Relaxed structures from a DFT study of these cases:
- an O vacancy with added 2 H near the interface of amorphous Al2O3 on amorphous SiO2
- an O vacancy near the interface of amorphous Al2O3 on amorphous SiO2

They can include metastable forms and reference structures, such as a clean host or a free molecule. Learned potentials proposed many of the starting structures, and made any amorphous part.

A periodic cell (Al52H2O147Si35), relaxed in r2SCAN:
236
Lattice="11 0 0 0 11 0 0 0 24.3453" pbc="T T T"
Al 2.368 8.328 0.016
Al 5.334 0.965 0.099
Al 2.473 2.879 0.096
O 2.862 6.281 0.166
Si 7.106 7.374 0.248
O 4.176 8.637 0.293
O 1.033 1.915 0.381
Si 8.889 5.108 0.433
O 4.038 2.117 0.486
Al 5.992 4.769 0.578
O 2.375 10.225 0.559
Al 0.884 0.158 0.729
Al 10.493 2.761 0.855
O 9.412 1.494 1.183
O 7.641 4.312 1.168
O 6.03 6.502 1.158
Al 9.82 7.716 1.236
O 8.06 8.256 1.265
O 1.799 7.889 1.644
Al 3.837 9.936 1.559
O 5.14 0.115 1.678
O 2.601 3.723 1.706
O 9.541 5.994 1.665
Al 2.356 6.215 1.912
Al 4.126 2.933 2.144
O 5.412 4.068 2.067
O 10.862 3.525 2.403
O 0.602 10.742 2.459
Al 8.489 1.222 2.582
O 10.469 8.458 2.627
Al 1.237 9.074 2.848
O 7.492 10.777 2.794
Al 5.384 6.74 2.888
O 5.749 8.428 2.927
Al 7.381 9.029 2.866
Al 7.104 4.067 3.021
Al 10.276 5.111 3.041
O 1.171 5.486 2.999
O 7.058 2.222 3.085
O 3.061 9.715 3.111
Al 5.899 0.798 3.208
Al 1.476 3.631 3.157
O 3.649 6.372 3.18
O 4.371 1.886 3.532
O 1.601 1.897 3.736
O 8.715 4.358 3.759
Al 0.308 0.728 3.882
O 6.31 5.599 3.907
O 9.621 1.305 3.956
O 8.32 8.277 4.126
O 2.789 3.949 4.348
O 10.17 6.211 4.4
Al 10.161 7.949 4.368
O 0.973 8.473 4.496
Al 3.853 10.096 4.621
O 5.505 10.733 4.597
Al 3.056 2.118 4.811
Al 2.962 5.649 4.761
O 2.894 0.331 5.448
Al 9.548 2.281 5.427
O 0.018 3.227 5.449
Al 9.143 5.161 5.434
O 0.224 10.8 5.441
O 3.54 8.655 5.614
Al 6.185 5.875 5.73
O 4.314 5.558 5.889
Al 7.897 8.121 5.888
Al 1.836 8.234 5.962
O 7.956 6.295 6.062
O 1.922 6.494 6.1
O 7.931 9.948 6.133
Al 6.488 10.947 6.113
O 8.619 3.569 6.178
O 6.056 7.644 6.238
O 9.829 8.361 6.17
O 6.648 1.589 6.391
O 3.402 2.64 6.476
O 6.169 4.262 6.546
Al 9.677 10.294 6.459
Al 1.583 0.019 6.576
O 9.534 1.131 6.75
Al 4.468 4.011 6.805
O 10.319 5.448 6.86
Al 4.689 8.489 6.929
Al 7.248 3.007 7.071
Al 10.989 3.847 7.075
O 5.467 10.04 7.163
O 1.662 9.379 7.38
O 1.28 1.311 7.715
O 1.608 4.168 7.667
Al 1.729 5.913 7.807
Al 9.766 6.749 7.938
Al 2.565 2.72 8.19
O 10.047 10.35 8.225
Al 10.514 1.183 8.34
O 10.175 3.006 8.445
O 4.354 3.492 8.507
O 8.52 8.014 8.495
O 3.994 8.785 8.564
O 3.175 6.181 8.674
O 0.438 6.88 8.673
O 7.341 3.242 8.856
Al 5.634 9.865 8.916
O 8.758 5.642 8.99
Al 2.366 9.197 9.091
O 7.256 10.674 9.116
O 6.07 5.689 9.211
Al 8.719 9.663 9.186
Al 8.967 3.922 9.386
Al 7.436 6.846 9.443
Al 5.748 3.812 9.601
O 4.968 0.337 9.674
Al 4.411 5.911 9.787
O 6.213 8.367 9.778
O 2 2.605 9.9
H 1.027 4.989 9.955
O 2.361 10.69 10.06
O 10.821 0.912 10.19
Al 6.644 0.882 10.402
Al 0.623 6.634 10.524
O 1.992 7.952 10.506
H 4.632 4.549 10.632
Al 1.537 1.167 10.818
O 8.29 1.414 10.831
O 9.19 9.922 10.839
O 5.883 2.584 10.983
O 9.705 4.062 10.966
O 10.186 7.388 11.111
Al 4.01 10.881 11.064
Si 9.53 0.446 11.166
Al 1.448 3.892 11.17
O 4.382 6.881 11.284
O 7.572 7.021 11.259
Al 5.919 7.944 11.476
O 4.058 9.233 11.627
Si 3.152 7.924 11.693
O 5.91 0.027 11.868
O 3.006 3.918 11.898
O 2.99 0.862 12.141
O 1.063 5.633 12.102
Si 8.98 7.204 12.142
O 0.8 2.433 12.151
O 7.441 4.175 12.25
Si 9.038 4.336 12.407
Si 6.257 3.143 12.517
O 10.036 0.669 12.694
O 9.231 5.828 12.967
O 2.464 7.555 13.092
O 6.081 8.292 13.131
O 8.715 8.364 13.242
Si 10.662 2.046 13.285
O 5.122 3.979 13.304
Si 6.171 0.373 13.442
O 6.717 1.901 13.448
Si 3.503 3.904 13.392
O 9.651 3.283 13.461
Si 1.676 6.18 13.532
Si 3.248 0.97 13.779
Si 7.331 8.758 14.007
O 4.694 0.342 14.122
O 3.148 2.525 14.196
O 2.756 5.138 14.163
O 7.213 10.388 14.174
O 2.139 0.087 14.543
O 0.522 6.512 14.599
O 0.167 1.736 14.776
O 7.297 8.027 15.433
Si 1.02 0.633 15.587
Si 10.911 6.575 16.099
O 0.126 10.436 16.153
O 9.71 5.515 16.376
O 10.306 8.042 16.419
O 1.764 1.324 16.817
Si 6.888 7.944 16.981
O 1.12 6.27 17.116
O 5.397 7.342 17.171
Si 10.645 9.373 17.268
O 6.999 9.489 17.539
O 1.655 3.759 17.637
O 8.156 1.221 17.661
Si 8.826 5.563 17.75
O 7.767 6.777 17.677
O 3.188 8.339 17.878
O 8.195 4.053 17.951
Si 1.824 2.242 18.119
Si 1.845 5.274 18.145
O 3.409 5.702 18.119
O 9.414 9.975 18.106
Si 4.205 7.12 18.214
Si 7.961 10.649 18.2
O 0.713 9.004 18.407
Si 8.002 2.574 18.617
O 3.259 2.029 18.841
O 9.79 6.062 18.954
Si 2.204 9.005 18.967
O 0.708 1.751 19.212
O 6.508 2.361 19.248
O 2.634 10.519 19.226
O 1.166 5.336 19.628
O 7.344 10.884 19.692
O 4.697 7.212 19.774
Si 3.314 0.802 19.902
O 9.041 2.478 19.878
O 4.827 0.452 20.207
Si 6.316 1.044 20.198
Si 10.716 5.766 20.246
O 2.343 8.114 20.314
Si 0.77 1.378 20.807
Si 3.67 7.489 21.009
O 9.821 4.709 21.069
O 10.94 0.069 21.231
O 2.359 1.207 21.174
Si 9.587 3.155 21.258
O 10.982 6.88 21.346
O 0.049 2.557 21.64
O 6.547 1.467 21.711
O 3.38 6.173 21.892
O 4.339 8.595 21.979
O 9.855 8.975 22.135
O 8.534 2.901 22.458
Si 10.064 10.524 22.505
Si 10.969 7.881 22.602
O 8.648 0.286 22.671
Si 7.688 1.57 22.838
O 1.488 8.346 22.902
O 2.492 4.021 23.184
Si 3.431 5.319 23.265
Si 5.056 9.107 23.301
O 5.131 10.681 23.329
O 6.47 8.325 23.492
O 4.958 4.859 23.584
O 7.988 6.18 23.895
O 10.812 10.542 23.915
O 10.448 7.351 24.042
O 6.86 1.734 24.214
O 10.003 4.138 24.231

A periodic cell (Al52H2O147Si35, charge +1, net moment 1 μB), relaxed in r2SCAN:
236
Lattice="11 0 0 0 11 0 0 0 24.3453" pbc="T T T"
Al 5.449 0.92 0.13
Al 2.538 8.349 0.061
Al 2.641 2.899 0.163
O 3.029 6.236 0.203
Si 7.302 7.341 0.173
O 4.359 8.559 0.268
Si 9.104 5.097 0.427
O 1.234 1.913 0.482
O 4.172 2.091 0.532
Al 6.183 4.716 0.523
O 2.614 10.156 0.703
Al 1.154 0.148 0.796
Al 10.704 2.774 0.921
O 7.843 4.291 1.141
O 6.249 6.459 1.109
O 9.556 1.571 1.233
Al 10.011 7.696 1.232
O 8.252 8.254 1.183
O 5.282 0.11 1.729
O 9.715 5.98 1.7
O 2.012 7.866 1.702
Al 4.171 9.731 1.704
O 2.796 3.732 1.811
Al 2.57 6.197 1.934
O 5.613 3.998 2.012
Al 4.317 2.894 2.175
O 0.123 3.593 2.452
O 0.822 10.8 2.542
Al 8.631 1.231 2.601
O 10.687 8.466 2.596
O 5.847 8.513 2.661
Al 7.535 9.05 2.729
Al 5.577 6.774 2.801
O 7.639 10.786 2.798
Al 1.452 9.105 2.87
Al 7.278 4.035 2.957
Al 10.41 5.098 3.092
Al 6.031 0.781 3.238
O 7.201 2.205 3.164
O 1.48 5.535 3.213
O 3.877 6.4 3.172
O 3.251 9.681 3.22
Al 1.706 3.673 3.283
O 4.513 1.906 3.619
O 8.873 4.305 3.765
O 6.496 5.574 3.781
Al 0.451 0.759 3.961
O 9.764 1.333 3.977
O 1.715 1.987 3.99
O 8.495 8.283 3.975
Al 10.338 7.963 4.326
O 10.281 6.215 4.428
O 3.033 4.01 4.525
O 1.096 8.565 4.535
O 5.603 10.704 4.608
Al 2.976 5.782 4.702
Al 3.954 10.074 4.769
Al 3.254 2.161 4.959
Al 9.535 2.336 5.412
O 10.896 3.442 5.504
Al 9.294 5.085 5.462
Al 6.359 5.838 5.543
O 0.32 10.84 5.524
O 3.053 0.366 5.608
O 6.25 7.682 5.568
Al 8.026 8.113 5.686
O 3.637 8.574 5.685
O 4.379 5.923 5.996
O 1.843 6.52 6.01
Al 1.939 8.278 6.018
O 8.077 6.269 6.078
O 9.888 8.384 6.129
O 7.969 9.916 6.101
O 8.465 3.527 6.153
Al 6.477 10.806 6.152
O 6.048 4.237 6.375
Al 9.706 10.304 6.456
Al 1.654 0.11 6.66
O 9.539 1.151 6.707
O 6.508 1.391 6.736
O 3.491 2.741 6.669
Al 4.978 7.951 6.702
Al 4.383 4.289 6.875
O 10.371 5.483 6.948
Al 7.067 2.965 7.024
O 5.385 9.741 7.081
Al 0.014 3.874 7.186
O 1.765 9.459 7.446
O 1.227 1.456 7.722
O 1.626 4.322 7.746
Al 1.544 6.092 7.727
Al 9.637 6.776 7.918
Al 10.434 1.226 8.323
Al 2.568 2.87 8.265
O 2.949 6.986 8.324
O 5.711 7.223 8.322
O 9.91 10.393 8.255
O 10.053 3.046 8.448
O 8.414 8.022 8.497
O 4.248 3.977 8.656
O 0.281 6.935 8.74
Al 5.316 10.202 8.731
O 7.088 3.337 8.8
O 8.549 5.602 8.841
Al 2.243 9.236 9.194
Al 8.604 9.644 9.229
Al 8.744 3.897 9.327
Al 7.267 6.75 9.25
O 4.064 9.079 9.329
O 6.95 10.37 9.318
Al 4.276 7.253 9.367
O 4.785 0.655 9.582
Al 5.636 3.888 9.759
O 1.991 2.724 9.936
H 0.405 4.749 10.006
H 1.778 5.405 9.952
O 2.196 10.8 10.017
O 10.721 1.043 10.169
O 6.045 5.534 10.298
Al 6.449 0.904 10.416
O 8.119 1.436 10.551
Al 0.567 6.747 10.56
O 1.899 8.045 10.62
Al 1.429 1.283 10.807
O 9.123 10.042 10.848
O 9.188 4.034 10.972
O 7.47 7.397 10.964
Al 3.831 10.901 11.011
Si 9.393 0.594 11.093
O 5.771 2.724 11.134
O 10.144 7.573 11.069
Al 1.521 4.002 11.209
O 4.266 7.112 11.167
Al 5.965 6.662 11.73
O 5.627 0.051 11.779
O 3.11 4.084 11.905
Si 3.046 8.076 11.861
O 2.839 1.012 12.046
Si 8.851 7.45 11.972
O 0.72 2.586 12.134
O 0.924 5.635 12.094
O 3.606 9.511 12.059
Si 8.817 4.462 12.458
O 9.764 0.986 12.615
Si 6.13 3.074 12.738
O 7.235 4.227 12.723
O 8.943 6.029 12.742
O 8.486 8.494 13.137
O 2.405 7.447 13.174
O 6.05 7.441 13.246
Si 10.553 2.249 13.272
Si 5.861 0.246 13.39
O 6.627 1.696 13.438
O 9.69 3.591 13.491
Si 3.352 3.877 13.472
O 4.967 3.805 13.587
Si 1.519 6.141 13.568
Si 2.976 0.983 13.693
Si 7.09 8.45 13.983
O 6.614 10.01 14.046
O 4.429 0.435 14.093
O 2.803 2.517 14.156
O 2.541 5.069 14.227
O 1.85 0.082 14.403
O 0.339 6.508 14.582
O 10.98 1.796 14.752
Si 0.837 0.669 15.543
O 7.34 7.934 15.473
Si 10.858 6.579 16.138
O 10.955 10.497 16.174
O 9.652 5.538 16.434
O 10.314 8.057 16.489
O 1.69 1.322 16.729
Si 6.9 7.931 17.023
O 1.12 6.225 17.067
O 5.402 7.333 17.153
Si 10.627 9.403 17.325
O 7.018 9.495 17.526
O 1.619 3.722 17.636
O 8.183 1.218 17.73
Si 8.816 5.577 17.836
O 7.758 6.795 17.791
O 3.167 8.264 17.859
O 8.204 4.061 18.025
Si 1.808 2.192 18.07
Si 1.853 5.242 18.111
O 3.424 5.645 18.057
Si 4.209 7.066 18.188
O 9.409 9.943 18.219
Si 7.963 10.638 18.249
O 0.764 9.09 18.412
O 3.267 1.986 18.75
Si 8.041 2.577 18.685
O 9.816 6.072 19.011
Si 2.259 9 18.964
O 0.724 1.667 19.183
O 2.789 10.485 19.19
O 6.563 2.374 19.34
O 1.212 5.353 19.608
O 4.712 7.155 19.742
O 7.328 10.854 19.73
Si 3.367 0.812 19.869
O 9.099 2.499 19.931
O 4.86 0.55 20.306
Si 6.372 1.053 20.279
Si 10.785 5.784 20.275
O 2.407 8.137 20.333
Si 0.813 1.353 20.791
Si 3.738 7.487 21.006
O 2.403 1.207 21.129
O 9.918 4.73 21.135
O 0.014 0.047 21.282
Si 9.67 3.172 21.302
O 0.095 6.915 21.352
O 0.132 2.552 21.628
O 6.697 1.423 21.787
O 3.468 6.182 21.918
O 4.476 8.585 21.942
O 9.989 8.971 22.305
O 8.644 2.914 22.531
Si 0.137 7.865 22.647
Si 10.219 10.531 22.616
O 8.809 0.295 22.823
Si 7.823 1.566 22.922
O 1.65 8.354 22.947
O 2.646 4.005 23.228
Si 3.581 5.309 23.274
Si 5.211 9.059 23.271
O 6.631 8.267 23.421
O 5.307 10.629 23.362
O 5.12 4.852 23.554
O 8.214 6.152 23.861
O 0.043 10.582 23.991
O 10.677 7.251 24.077
O 6.966 1.734 24.284
O 10.243 4.134 24.267

A periodic cell (Al52H2O147Si35, charge +2), relaxed in r2SCAN:
236
Lattice="11 0 0 0 11 0 0 0 24.3453" pbc="T T T"
Al 2.546 8.328 0.043
Al 5.479 0.937 0.107
Al 2.661 2.899 0.159
O 3.045 6.257 0.202
Si 7.314 7.35 0.178
O 4.359 8.592 0.272
Si 9.118 5.108 0.423
O 1.246 1.923 0.476
O 4.197 2.099 0.522
Al 6.204 4.726 0.524
O 2.583 10.173 0.683
Al 1.123 0.163 0.786
Al 10.725 2.792 0.917
O 6.269 6.464 1.12
O 9.594 1.578 1.246
O 7.866 4.296 1.151
Al 10.036 7.7 1.21
O 8.281 8.259 1.176
O 5.296 0.121 1.712
O 9.725 5.989 1.704
O 2.041 7.882 1.702
Al 4.114 9.806 1.652
O 2.822 3.729 1.813
Al 2.611 6.222 1.941
O 5.637 4.007 2.019
Al 4.345 2.893 2.165
O 0.153 3.616 2.452
O 0.827 10.818 2.545
Al 8.649 1.227 2.594
O 10.717 8.464 2.58
O 5.917 8.49 2.719
Al 7.578 9.043 2.73
Al 5.622 6.772 2.82
O 7.661 10.783 2.795
Al 1.467 9.124 2.852
Al 7.298 4.031 2.957
Al 10.414 5.102 3.087
Al 6.051 0.772 3.225
O 7.221 2.202 3.167
O 1.531 5.556 3.232
O 3.917 6.412 3.182
O 3.264 9.714 3.208
Al 1.74 3.695 3.276
O 4.526 1.907 3.616
O 8.895 4.294 3.787
O 6.537 5.561 3.812
Al 0.462 0.781 3.957
O 9.768 1.332 3.985
O 1.72 2.016 4.016
O 8.548 8.276 3.975
Al 10.376 7.961 4.309
O 10.321 6.207 4.443
O 3.065 4.028 4.538
O 1.131 8.565 4.519
O 5.623 10.711 4.608
Al 2.995 5.8 4.693
Al 3.972 10.091 4.755
Al 3.275 2.182 4.958
Al 9.504 2.331 5.409
O 10.855 3.459 5.527
Al 9.354 5.062 5.468
O 0.347 10.848 5.52
O 3.083 0.383 5.62
Al 6.417 5.836 5.567
O 6.323 7.667 5.579
Al 8.088 8.122 5.682
O 3.657 8.597 5.702
O 4.39 5.967 6.013
Al 1.951 8.29 6.01
O 8.161 6.273 6.146
O 1.862 6.536 6.056
O 9.938 8.41 6.117
O 8.002 9.918 6.104
Al 6.509 10.808 6.14
O 8.461 3.532 6.194
O 6.044 4.267 6.42
Al 9.74 10.297 6.448
Al 1.671 0.132 6.648
O 9.563 1.143 6.709
O 6.525 1.389 6.737
O 3.474 2.776 6.676
Al 5.032 7.964 6.67
Al 4.367 4.333 6.889
Al 7.042 2.97 7.038
O 10.438 5.474 6.996
O 5.444 9.732 7.078
Al 10.969 3.805 7.222
O 1.768 9.466 7.453
O 1.227 1.452 7.749
Al 1.417 6.037 7.718
O 1.543 4.27 7.852
Al 9.546 6.678 7.945
Al 10.426 1.197 8.331
Al 2.581 2.871 8.279
O 5.682 7.19 8.306
O 9.916 10.377 8.269
O 9.996 3.005 8.492
O 2.825 6.679 8.547
O 8.408 7.982 8.546
O 4.212 3.958 8.674
Al 5.326 10.166 8.73
O 7.01 3.3 8.83
O 8.468 5.528 8.866
O 0.192 6.804 8.873
O 4.038 9.009 9.211
Al 2.275 9.348 9.182
Al 8.607 9.629 9.241
Al 7.215 6.723 9.27
Al 4.23 7.171 9.341
O 6.956 10.357 9.336
Al 8.655 3.807 9.374
O 4.817 0.637 9.585
Al 5.576 3.888 9.791
H 0.498 4.409 9.83
O 2.025 2.734 9.978
O 2.266 10.879 10.017
O 10.748 1.039 10.192
H 10.923 4.367 10.338
O 5.966 5.552 10.314
Al 6.487 0.907 10.393
O 8.151 1.51 10.491
Al 0.508 7.022 10.604
O 1.869 8.204 10.601
Al 1.442 1.281 10.822
O 9.077 10.101 10.861
O 9.23 4.071 10.985
O 7.433 7.384 10.988
Al 3.885 0.009 11.052
Si 9.391 0.64 11.093
O 5.768 2.745 11.172
O 4.214 7.15 11.161
O 10.1 7.749 11.172
Al 1.605 3.917 11.297
Al 5.902 6.698 11.743
O 5.67 0.124 11.805
Si 3.047 8.169 11.825
O 3.199 4.096 11.9
O 1.042 5.693 11.866
Si 8.787 7.504 12.017
O 3.671 9.573 12.021
O 2.846 1.073 12.07
O 0.726 2.601 12.176
Si 8.837 4.505 12.477
O 9.727 1.052 12.617
O 7.26 4.261 12.707
O 8.978 6.071 12.739
Si 6.16 3.103 12.762
O 2.32 7.565 13.109
O 8.4 8.54 13.163
Si 10.539 2.273 13.314
O 5.977 7.48 13.256
Si 5.879 0.306 13.425
O 6.674 1.741 13.477
O 9.722 3.647 13.508
Si 3.412 3.934 13.486
Si 1.525 6.2 13.465
O 5.016 3.851 13.631
Si 2.979 1.06 13.722
Si 7.013 8.479 14.02
O 4.44 0.534 14.1
O 2.574 5.168 14.127
O 6.557 10.042 14.099
O 2.803 2.602 14.169
O 1.852 0.138 14.389
O 0.304 6.456 14.458
O 10.96 1.803 14.781
O 7.307 7.929 15.479
Si 0.836 0.672 15.56
Si 10.866 6.543 16.052
O 10.972 10.478 16.156
O 9.646 5.528 16.37
O 10.366 8.035 16.406
O 1.706 1.317 16.728
O 1.149 6.165 16.938
Si 6.894 7.916 17.04
O 5.403 7.312 17.158
Si 10.643 9.363 17.291
O 7.007 9.478 17.539
O 1.605 3.703 17.634
O 8.215 1.188 17.71
Si 8.832 5.555 17.793
O 7.773 6.773 17.768
O 3.159 8.23 17.852
O 8.233 4.035 17.979
O 3.437 5.617 18
Si 1.817 2.179 18.08
Si 1.862 5.234 18.053
Si 4.206 7.039 18.183
O 9.41 9.885 18.171
Si 7.981 10.615 18.242
O 0.768 9.054 18.39
Si 8.067 2.556 18.657
O 3.279 1.985 18.75
O 9.843 6.055 18.954
Si 2.263 8.99 18.952
O 2.794 10.481 19.14
O 0.736 1.636 19.182
O 6.585 2.354 19.304
O 1.242 5.415 19.548
O 4.698 7.124 19.738
O 7.368 10.848 19.729
Si 3.385 0.79 19.849
O 9.123 2.489 19.903
Si 10.808 5.795 20.229
O 4.884 0.518 20.266
Si 6.391 1.043 20.256
O 2.419 8.16 20.338
Si 0.832 1.319 20.791
Si 3.741 7.487 21.005
O 2.424 1.167 21.118
O 9.974 4.716 21.087
O 0.032 0.015 21.284
Si 9.701 3.164 21.27
O 0.091 6.928 21.315
O 0.151 2.524 21.619
O 6.695 1.439 21.764
O 3.465 6.187 21.922
O 4.491 8.578 21.942
O 9.974 8.956 22.315
O 8.665 2.925 22.496
Si 0.133 7.853 22.629
Si 10.211 10.518 22.61
O 8.809 0.303 22.791
Si 7.835 1.583 22.887
O 1.643 8.352 22.94
O 2.653 4.017 23.237
Si 3.593 5.317 23.276
Si 5.221 9.07 23.268
O 5.313 10.642 23.349
O 6.638 8.278 23.434
O 5.129 4.861 23.564
O 8.214 6.152 23.861
O 0.012 10.573 23.998
O 10.687 7.218 24.059
O 6.993 1.753 24.262
O 10.254 4.144 24.263

A periodic cell (Al52H2O147Si35), relaxed in r2SCAN:
236
Lattice="11 0 0 0 11 0 0 0 24.3453" pbc="T T T"
Al 5.407 0.984 0.107
Al 2.538 2.904 0.147
Al 2.441 8.382 0.057
O 2.936 6.304 0.229
Si 7.205 7.417 0.255
O 4.247 8.676 0.285
O 1.096 1.94 0.407
O 4.106 2.132 0.493
Si 8.982 5.155 0.462
Al 6.063 4.803 0.576
O 2.45 10.26 0.598
Al 0.949 0.183 0.754
Al 10.576 2.809 0.898
O 9.486 1.548 1.225
O 7.72 4.347 1.161
O 6.132 6.532 1.161
Al 9.932 7.734 1.28
O 8.18 8.303 1.256
Al 3.927 9.95 1.598
O 5.21 0.156 1.699
O 9.612 6.025 1.718
O 1.924 7.956 1.708
O 2.683 3.704 1.779
O 5.495 4.058 2.042
Al 2.453 6.282 1.97
Al 4.219 2.924 2.159
O 10.982 3.581 2.441
O 0.679 10.806 2.502
Al 8.556 1.278 2.619
O 10.602 8.472 2.664
O 5.846 8.502 2.832
Al 7.487 9.08 2.84
O 7.569 10.826 2.824
Al 5.475 6.814 2.886
Al 1.335 9.136 2.918
Al 7.18 4.085 3.004
O 7.113 2.251 3.133
Al 10.348 5.139 3.092
O 1.295 5.539 3.087
Al 5.963 0.813 3.237
Al 1.585 3.689 3.237
O 3.754 6.426 3.224
O 3.135 9.793 3.154
O 4.439 1.922 3.583
O 8.785 4.378 3.764
O 6.37 5.595 3.849
Al 0.356 0.791 3.917
O 1.646 1.981 3.892
O 9.688 1.405 3.985
O 8.452 8.346 4.097
O 10.218 6.239 4.444
Al 10.276 7.978 4.416
O 2.911 4.02 4.454
O 1.043 8.573 4.59
O 5.546 10.757 4.626
Al 3.897 10.106 4.699
Al 2.986 5.753 4.8
Al 3.161 2.176 4.898
O 2.97 0.392 5.519
Al 9.594 2.363 5.47
O 10.989 3.417 5.521
Al 9.199 5.142 5.476
O 0.218 10.886 5.479
Al 6.27 5.873 5.627
O 3.624 8.604 5.564
O 6.132 7.7 5.761
Al 7.929 8.126 5.801
O 8.5 3.544 6.143
O 4.329 5.784 6.066
O 7.982 6.29 6.075
O 1.878 6.518 6.064
Al 1.961 8.295 6.056
O 9.84 8.364 6.239
O 7.904 9.939 6.181
Al 6.401 10.835 6.189
O 6.107 4.223 6.403
Al 9.651 10.339 6.509
Al 1.587 0.158 6.587
O 3.47 2.717 6.6
O 9.508 1.187 6.763
O 6.499 1.422 6.756
Al 4.801 8.048 6.848
Al 4.459 4.155 6.904
O 10.29 5.516 6.909
Al 7.142 2.961 7.056
O 5.273 9.814 7.149
Al 0.113 4.018 7.156
O 1.696 9.571 7.379
O 1.244 1.485 7.694
O 1.752 4.39 7.731
Al 1.96 6.175 7.865
Al 9.782 6.885 7.897
O 3.157 7.683 7.954
Al 2.589 2.843 8.239
Al 10.473 1.293 8.337
O 9.935 10.435 8.282
O 10.169 3.131 8.425
O 5.688 7.231 8.463
O 8.463 8.065 8.507
O 4.371 3.773 8.648
O 0.503 6.964 8.68
O 7.221 3.362 8.817
Al 5.378 10.216 8.809
O 8.666 5.694 8.884
Al 2.339 9.219 9.065
Al 8.865 3.987 9.304
H 3.132 5.832 9.284
Al 7.314 6.785 9.257
Al 8.656 9.669 9.264
O 7.018 10.394 9.337
Al 4.167 7.2 9.423
O 4.837 0.679 9.617
O 4.152 9.186 9.584
Al 5.738 3.843 9.781
O 2.015 2.704 9.905
H 0.889 5.003 9.982
O 2.185 10.741 9.975
O 10.749 1.076 10.177
O 6.171 5.458 10.378
Al 6.476 0.892 10.475
Al 0.631 6.663 10.541
O 8.147 1.409 10.646
O 2.058 7.9 10.554
Al 1.495 1.246 10.769
O 9.208 10.031 10.883
Al 3.852 10.743 10.947
O 9.336 4.022 10.955
O 7.526 7.438 10.97
O 10.217 7.526 11.045
Si 9.45 0.592 11.126
O 5.844 2.664 11.151
Al 1.555 3.981 11.177
O 4.371 7.128 11.243
Al 6.044 6.65 11.73
O 5.671 10.926 11.781
O 3.159 4.08 11.857
Si 3.103 8.031 11.896
O 2.916 0.96 11.974
Si 8.917 7.435 11.955
O 0.811 2.559 12.124
O 0.982 5.596 12.121
O 3.524 9.501 12.165
Si 8.918 4.426 12.437
O 9.852 0.984 12.646
Si 6.21 3.002 12.748
O 8.959 6.001 12.706
O 7.379 4.075 12.763
O 2.45 7.391 13.201
O 8.579 8.445 13.17
Si 10.655 2.252 13.268
O 6.161 7.351 13.287
Si 5.883 0.146 13.386
Si 3.422 3.83 13.415
O 6.632 1.604 13.457
O 9.84 3.62 13.485
O 5.041 3.788 13.543
Si 3.03 0.908 13.615
Si 1.583 6.076 13.584
Si 7.173 8.387 14.007
O 4.45 0.33 14.09
O 2.899 2.45 14.083
O 6.663 9.936 14.069
O 2.608 4.992 14.222
O 1.862 0.047 14.323
O 0.414 6.442 14.621
O 0.068 1.825 14.765
Si 0.903 0.648 15.493
O 7.389 7.897 15.521
O 10.976 10.516 16.145
Si 10.916 6.543 16.159
O 9.668 5.551 16.45
O 10.426 8.043 16.504
O 1.815 1.257 16.668
O 1.138 6.137 17.121
Si 6.903 7.886 17.055
O 5.411 7.258 17.198
Si 10.663 9.426 17.3
O 6.992 9.452 17.567
O 8.182 1.182 17.694
O 1.57 3.627 17.682
O 7.776 6.772 17.844
O 3.091 8.073 17.809
Si 8.842 5.56 17.853
Si 1.817 2.085 18.038
O 8.238 4.036 18.006
O 3.443 5.507 18.105
Si 1.856 5.14 18.157
Si 4.196 6.954 18.201
O 9.403 9.912 18.173
Si 7.958 10.61 18.239
O 0.808 9.215 18.409
Si 8.055 2.546 18.643
O 3.245 1.942 18.795
Si 2.306 8.962 18.892
O 9.84 6.029 19.044
O 3.062 10.366 18.994
O 0.712 1.435 19.064
O 6.562 2.367 19.274
O 1.218 5.272 19.655
O 7.333 10.866 19.724
Si 3.395 0.694 19.822
O 4.656 7.127 19.763
O 9.108 2.437 19.89
Si 6.381 1.08 20.259
Si 10.786 5.699 20.316
O 2.381 8.182 20.318
O 4.873 0.581 20.36
Si 0.768 1.203 20.688
O 2.323 0.875 21.041
Si 3.688 7.509 21.02
O 9.879 4.644 21.142
O 10.775 0.075 21.25
Si 9.748 3.065 21.253
O 0.28 2.554 21.418
O 0.104 6.794 21.429
O 6.724 1.541 21.737
O 3.382 6.222 21.942
O 4.442 8.602 21.951
O 9.942 8.885 22.206
O 8.876 2.651 22.548
Si 10.055 10.444 22.575
Si 0.093 7.829 22.657
O 8.579 0.06 22.828
Si 7.814 1.48 22.913
O 1.595 8.362 22.922
O 2.552 4.054 23.244
Si 3.483 5.359 23.307
Si 5.132 9.13 23.288
O 5.217 10.706 23.325
O 6.548 8.354 23.502
O 5.024 4.913 23.585
O 8.108 6.234 23.909
O 10.882 10.546 23.94
O 10.625 7.32 24.124
O 6.946 1.742 24.25
O 10.098 4.186 24.27
